Relaxed structures: F-43m GaSb(100) on P4/nmm Bi2OS2(001)

4 cells of GaSb(100) on 5 of Bi2OS2(001), with [01-1] along [120]; the film is strained by +2.2% and +2.2% in the plane and −2.1% along its normal. The learned potential PET-MAD placed the film on the substrate, for up to three pairs of terminations. DFT then relaxed up to 6 Å on each side of the interface, with the rest of the substrate held and the rest of the film rigid, and the same atoms of each slab alone.

The interface (40 Bi, 32 Ga, 20 O, 40 S and 32 Sb atoms), relaxed in r2SCAN+rVV10:
164
Lattice="3.9508 7.9017 0 -7.9017 3.9508 0 0 0 64" pbc="T T F"
S -3.947 1.98 7.462
S 0.004 1.979 7.462
S -3.947 5.93 7.462
S 0.004 5.93 7.462
S -3.947 9.881 7.462
Bi -5.934 3.952 7.805
Bi -1.984 3.952 7.805
Bi 1.967 3.952 7.805
Bi -1.984 7.903 7.805
Bi 1.967 7.903 7.805
S -5.926 3.952 10.29
S -1.975 3.952 10.29
S 1.976 3.952 10.29
S -1.975 7.903 10.29
S 1.976 7.903 10.29
Bi -3.951 1.975 11.625
Bi 0 1.975 11.625
Bi -3.951 5.926 11.625
Bi 0 5.926 11.625
Bi -3.951 9.877 11.625
O 0 0 12.88
O -1.975 1.975 12.88
O -3.951 3.951 12.88
O 0 3.951 12.88
O -5.926 5.926 12.88
O -1.975 5.926 12.88
O 1.975 5.926 12.88
O -3.951 7.902 12.88
O 0 7.902 12.88
O -1.975 9.877 12.88
Bi -5.926 3.951 14.135
Bi -1.975 3.951 14.135
Bi 1.975 3.951 14.135
Bi -1.975 7.902 14.135
Bi 1.975 7.902 14.135
S -3.951 1.975 15.486
S 0 1.975 15.486
S -3.951 5.926 15.486
S 0 5.926 15.486
S -3.951 9.877 15.486
Bi -3.951 1.975 17.99
Bi 0 1.975 17.99
Bi -3.951 5.926 17.99
Bi 0 5.926 17.99
Bi -3.951 9.877 17.99
S -5.926 3.951 18.351
S -1.975 3.951 18.351
S 1.975 3.951 18.351
S -1.975 7.902 18.351
S 1.975 7.902 18.351
S -3.951 1.975 21.329
S 0 1.975 21.329
S -3.951 5.926 21.329
S 0 5.926 21.329
S -3.951 9.877 21.329
Bi -5.926 3.951 21.69
Bi -1.975 3.951 21.69
Bi 1.975 3.951 21.69
Bi -1.975 7.902 21.69
Bi 1.975 7.902 21.69
S -5.926 3.951 24.194
S -1.975 3.951 24.194
S 1.975 3.951 24.194
S -1.975 7.902 24.194
S 1.975 7.902 24.194
Bi -3.951 1.975 25.545
Bi 0 1.975 25.545
Bi -3.951 5.926 25.545
Bi 0 5.926 25.545
Bi -3.951 9.877 25.545
O 0 0 26.8
O -1.975 1.975 26.8
O -3.951 3.951 26.8
O 0 3.951 26.8
O -5.926 5.926 26.8
O -1.975 5.926 26.8
O 1.975 5.926 26.8
O -3.951 7.902 26.8
O 0 7.902 26.8
O -1.975 9.877 26.8
Bi -5.926 3.951 28.055
Bi -1.975 3.951 28.055
Bi 1.975 3.951 28.055
Bi -1.975 7.902 28.055
Bi 1.975 7.902 28.055
S 0.063 2.002 29.365
S 0 5.928 29.431
S -3.99 6 29.422
S -3.906 9.804 29.425
S -0.06 9.852 29.362
S -1.983 3.96 31.592
S 1.991 7.896 31.581
Bi -0.063 1.922 31.828
Bi -3.88 2.031 31.826
Bi -3.954 5.874 31.948
Bi 0.002 5.928 31.934
Bi -3.937 9.935 31.95
S -5.92 3.956 32.063
S 1.952 3.965 32.414
S -1.938 7.895 32.428
Ga 1.292 3.26 34.736
Ga -1.252 8.627 34.74
Sb -1.126 4.112 35.262
Sb 1.172 7.787 35.26
Sb -4.564 5.772 35.386
Sb -3.293 10.074 35.386
Ga -1.953 1.998 36.816
Ga -5.903 3.973 36.92
Ga 0.026 5.948 36.906
Ga -3.926 7.923 36.934
Sb 0.009 1.034 38.39
Sb -3.914 2.962 38.391
Sb 1.991 4.958 38.429
Sb -1.94 6.937 38.429
Ga 1.012 2.985 39.91
Ga -2.939 4.96 39.91
Ga 2.987 6.936 39.91
Ga -0.964 8.911 39.91
Sb -0.964 3.973 41.406
Sb -4.914 5.948 41.406
Sb 1.012 7.924 41.406
Sb -2.939 9.899 41.406
Ga -1.951 1.997 42.902
Ga -5.902 3.973 42.902
Ga 0.024 5.948 42.902
Ga -3.927 7.924 42.902
Sb 0.024 1.01 44.398
Sb -3.927 2.985 44.398
Sb 2 4.96 44.398
Sb -1.951 6.936 44.398
Ga 1.012 2.985 45.894
Ga -2.939 4.96 45.894
Ga 2.987 6.936 45.894
Ga -0.964 8.911 45.894
Sb -0.964 3.973 47.39
Sb -4.914 5.948 47.39
Sb 1.012 7.924 47.39
Sb -2.939 9.899 47.39
Ga -1.951 1.997 48.886
Ga -5.902 3.973 48.886
Ga 0.024 5.948 48.886
Ga -3.927 7.924 48.886
Sb 0.024 1.01 50.382
Sb -3.927 2.985 50.382
Sb 2 4.96 50.382
Sb -1.951 6.936 50.382
Ga 1.012 2.985 51.878
Ga -2.939 4.96 51.878
Ga 2.987 6.936 51.878
Ga -0.964 8.911 51.878
Sb -0.968 3.977 53.364
Sb -4.908 5.945 53.364
Sb 1.018 7.921 53.364
Sb -2.944 9.903 53.364
Ga -1.952 1.999 54.907
Ga -5.901 3.973 54.906
Ga 0.025 5.948 54.906
Ga -3.928 7.926 54.907
Sb 0.159 1.281 56.489
Sb -4.059 2.727 56.489
Sb 1.867 4.702 56.489
Sb -1.816 7.207 56.489
Ga -2.93 4.964 56.567
Ga 2.996 6.939 56.567

The strained slab of F-43m GaSb(100) alone (32 Ga and 32 Sb atoms), relaxed in r2SCAN+rVV10:
64
Lattice="3.9508 7.9017 0 -7.9017 3.9508 0 0 0 34.56" pbc="T T F"
Ga 1.021 2.984 6.559
Ga -0.954 8.912 6.559
Sb -1.238 4.115 6.651
Sb -4.62 5.806 6.65
Sb 1.306 7.782 6.651
Sb -3.213 10.041 6.651
Ga -1.942 1.998 8.266
Ga -5.893 3.973 8.265
Ga 0.034 5.949 8.265
Ga -3.917 7.924 8.266
Sb 0.035 1.013 9.797
Sb -3.919 2.982 9.797
Sb 2.007 4.957 9.796
Sb -1.941 6.939 9.797
Ga 1.023 2.984 11.294
Ga -2.928 4.96 11.294
Ga 2.998 6.935 11.294
Ga -0.953 8.91 11.294
Sb -0.953 3.972 12.79
Sb -4.904 5.947 12.79
Sb 1.023 7.923 12.79
Sb -2.928 9.898 12.79
Ga -1.941 1.996 14.286
Ga -5.891 3.972 14.286
Ga 0.035 5.947 14.286
Ga -3.916 7.923 14.286
Sb 0.035 1.009 15.782
Sb -3.916 2.984 15.782
Sb 2.01 4.96 15.782
Sb -1.941 6.935 15.782
Ga 1.023 2.984 17.278
Ga -2.928 4.96 17.278
Ga 2.998 6.935 17.278
Ga -0.953 8.91 17.278
Sb -0.953 3.972 18.774
Sb -4.904 5.947 18.774
Sb 1.023 7.923 18.774
Sb -2.928 9.898 18.774
Ga -1.941 1.996 20.27
Ga -5.891 3.972 20.27
Ga 0.035 5.947 20.27
Ga -3.916 7.923 20.27
Sb 0.035 1.009 21.766
Sb -3.916 2.984 21.766
Sb 2.01 4.96 21.766
Sb -1.941 6.935 21.766
Ga 1.023 2.984 23.262
Ga -2.928 4.96 23.262
Ga 2.998 6.935 23.262
Ga -0.953 8.91 23.262
Sb -0.958 3.976 24.747
Sb -4.898 5.944 24.748
Sb 1.029 7.92 24.748
Sb -2.933 9.902 24.747
Ga -1.942 1.998 26.291
Ga -5.89 3.972 26.29
Ga 0.036 5.947 26.29
Ga -3.917 7.925 26.291
Sb 0.17 1.28 27.873
Sb -4.048 2.726 27.872
Sb 1.878 4.701 27.872
Sb -1.806 7.206 27.873
Ga -2.919 4.963 27.951
Ga 3.007 6.939 27.951

The interface (40 Bi, 32 Ga, 20 O, 40 S and 32 Sb atoms), relaxed in r2SCAN+rVV10:
164
Lattice="3.9508 7.9017 0 -7.9017 3.9508 0 0 0 64.8" pbc="T T F"
S -3.947 1.98 6.577
S 0.004 1.979 6.577
S -3.947 5.93 6.577
S 0.004 5.93 6.577
S -3.947 9.881 6.577
Bi -5.934 3.952 6.92
Bi -1.984 3.952 6.92
Bi 1.967 3.952 6.92
Bi -1.984 7.903 6.92
Bi 1.967 7.903 6.92
S -5.926 3.952 9.406
S -1.975 3.952 9.406
S 1.976 3.952 9.406
S -1.975 7.903 9.406
S 1.976 7.903 9.406
Bi -3.951 1.975 10.74
Bi 0 1.975 10.74
Bi -3.951 5.926 10.74
Bi 0 5.926 10.74
Bi -3.951 9.877 10.74
O 0 0 11.995
O -1.975 1.975 11.995
O -3.951 3.951 11.995
O 0 3.951 11.995
O -5.926 5.926 11.995
O -1.975 5.926 11.995
O 1.975 5.926 11.995
O -3.951 7.902 11.995
O 0 7.902 11.995
O -1.975 9.877 11.995
Bi -5.926 3.951 13.25
Bi -1.975 3.951 13.25
Bi 1.975 3.951 13.25
Bi -1.975 7.902 13.25
Bi 1.975 7.902 13.25
S -3.951 1.975 14.602
S 0 1.975 14.602
S -3.951 5.926 14.602
S 0 5.926 14.602
S -3.951 9.877 14.602
Bi -3.951 1.975 17.105
Bi 0 1.975 17.105
Bi -3.951 5.926 17.105
Bi 0 5.926 17.105
Bi -3.951 9.877 17.105
S -5.926 3.951 17.466
S -1.975 3.951 17.466
S 1.975 3.951 17.466
S -1.975 7.902 17.466
S 1.975 7.902 17.466
S -3.951 1.975 20.444
S 0 1.975 20.444
S -3.951 5.926 20.444
S 0 5.926 20.444
S -3.951 9.877 20.444
Bi -5.926 3.951 20.805
Bi -1.975 3.951 20.805
Bi 1.975 3.951 20.805
Bi -1.975 7.902 20.805
Bi 1.975 7.902 20.805
S -5.926 3.951 23.309
S -1.975 3.951 23.309
S 1.975 3.951 23.309
S -1.975 7.902 23.309
S 1.975 7.902 23.309
Bi -3.951 1.975 24.661
Bi 0 1.975 24.661
Bi -3.951 5.926 24.661
Bi 0 5.926 24.661
Bi -3.951 9.877 24.661
O 0 0 25.915
O -1.975 1.975 25.915
O -3.951 3.951 25.915
O 0 3.951 25.915
O -5.926 5.926 25.915
O -1.975 5.926 25.915
O 1.975 5.926 25.915
O -3.951 7.902 25.915
O 0 7.902 25.915
O -1.975 9.877 25.915
Bi -5.926 3.951 27.17
Bi -1.975 3.951 27.17
Bi 1.975 3.951 27.17
Bi -1.975 7.902 27.17
Bi 1.975 7.902 27.17
S -0.017 2.004 28.476
S -0.008 5.923 28.479
S 0.023 9.832 28.537
S -3.891 5.975 28.577
S -3.959 9.846 28.555
S -5.907 3.949 30.86
Bi -0.046 1.993 31.045
Bi -3.915 2.052 31.026
Bi 0.027 5.872 30.975
Bi -4.022 9.944 31.031
Bi -4.024 5.891 31.057
S 1.983 7.918 31.337
S -1.971 3.97 31.445
S 1.994 4 31.354
S -1.946 7.909 31.597
Sb -0.87 7.363 33.901
Sb -6.611 5.358 33.976
Ga -0.372 10.019 34.789
Ga -2.563 6.128 35.419
Ga 1.088 3.41 35.529
Ga -0.235 0.245 35.69
Sb 1.352 8.772 36.69
Sb -2.362 10.525 36.757
Sb -0.656 4.856 36.87
Sb -4.583 6.84 36.928
Ga -1.532 2.735 38.33
Ga -5.473 4.674 38.306
Ga 0.534 6.801 38.332
Ga -3.435 8.752 38.396
Sb 0.483 1.792 39.85
Sb -3.468 3.767 39.85
Sb 2.458 5.743 39.85
Sb -1.492 7.718 39.85
Ga 1.471 3.767 41.346
Ga -2.48 5.743 41.346
Ga 3.446 7.718 41.346
Ga -0.505 9.694 41.346
Sb -0.505 4.755 42.842
Sb -4.456 6.731 42.842
Sb 1.471 8.706 42.842
Sb -2.48 10.681 42.842
Ga -1.492 2.78 44.337
Ga -5.443 4.755 44.337
Ga 0.483 6.731 44.337
Ga -3.468 8.706 44.337
Sb 0.483 1.792 45.833
Sb -3.468 3.767 45.833
Sb 2.458 5.743 45.833
Sb -1.492 7.718 45.833
Ga 1.471 3.767 47.329
Ga -2.48 5.743 47.329
Ga 3.446 7.718 47.329
Ga -0.505 9.694 47.329
Sb -0.505 4.755 48.825
Sb -4.456 6.731 48.825
Sb 1.471 8.706 48.825
Sb -2.48 10.681 48.825
Ga -1.492 2.78 50.321
Ga -5.443 4.755 50.321
Ga 0.483 6.731 50.321
Ga -3.468 8.706 50.321
Sb 0.483 1.792 51.817
Sb -3.468 3.767 51.817
Sb 2.458 5.743 51.817
Sb -1.492 7.718 51.817
Ga 1.461 3.747 53.32
Ga -2.471 5.762 53.316
Ga 3.456 7.737 53.316
Ga -0.514 9.674 53.32
Sb -0.5 4.768 54.838
Sb -4.448 6.741 54.837
Sb 1.478 8.716 54.837
Sb -2.476 10.694 54.838
Ga -2.014 3.055 56.208
Ga -4.908 4.502 56.211
Ga 1.018 6.477 56.211
Ga -3.989 8.981 56.208
Sb -3.492 3.715 58.18
Sb 2.434 5.691 58.18

The strained slab of F-43m GaSb(100) alone (32 Ga and 32 Sb atoms), relaxed in r2SCAN+rVV10:
64
Lattice="3.9508 7.9017 0 -7.9017 3.9508 0 0 0 38.4" pbc="T T F"
Sb -7.07 5.602 6.839
Sb -2.047 8.03 6.989
Ga -0.125 0.341 8.782
Ga 1.303 3.204 8.783
Ga -2.134 6.247 8.785
Ga -0.671 9.166 8.786
Sb -0.398 4.761 10.17
Sb -4.37 6.707 10.187
Sb 1.559 8.67 10.17
Sb -2.382 10.678 10.187
Ga -1.435 2.784 11.689
Ga -5.364 4.748 11.708
Ga 0.577 6.717 11.721
Ga -3.397 8.703 11.691
Sb 0.559 1.786 13.212
Sb -3.392 3.761 13.212
Sb 2.534 5.736 13.212
Sb -1.416 7.712 13.212
Ga 1.547 3.761 14.708
Ga -2.404 5.736 14.708
Ga 3.522 7.712 14.708
Ga -0.429 9.687 14.708
Sb -0.429 4.749 16.204
Sb -4.38 6.724 16.204
Sb 1.547 8.699 16.204
Sb -2.404 10.675 16.204
Ga -1.416 2.773 17.7
Ga -5.367 4.749 17.7
Ga 0.559 6.724 17.7
Ga -3.392 8.699 17.7
Sb 0.559 1.786 19.196
Sb -3.392 3.761 19.196
Sb 2.534 5.736 19.196
Sb -1.416 7.712 19.196
Ga 1.547 3.761 20.692
Ga -2.404 5.736 20.692
Ga 3.522 7.712 20.692
Ga -0.429 9.687 20.692
Sb -0.429 4.749 22.188
Sb -4.38 6.724 22.188
Sb 1.547 8.699 22.188
Sb -2.404 10.675 22.188
Ga -1.416 2.773 23.684
Ga -5.367 4.749 23.684
Ga 0.559 6.724 23.684
Ga -3.392 8.699 23.684
Sb 0.559 1.786 25.18
Sb -3.392 3.761 25.18
Sb 2.534 5.736 25.18
Sb -1.416 7.712 25.18
Ga 1.538 3.741 26.683
Ga -2.394 5.755 26.679
Ga 3.532 7.73 26.679
Ga -0.438 9.667 26.683
Sb -0.424 4.761 28.201
Sb -4.372 6.734 28.2
Sb 1.554 8.71 28.2
Sb -2.4 10.687 28.201
Ga -1.938 3.048 29.571
Ga -4.832 4.495 29.574
Ga 1.095 6.471 29.574
Ga -3.913 8.975 29.571
Sb -3.416 3.709 31.543
Sb 2.511 5.684 31.543
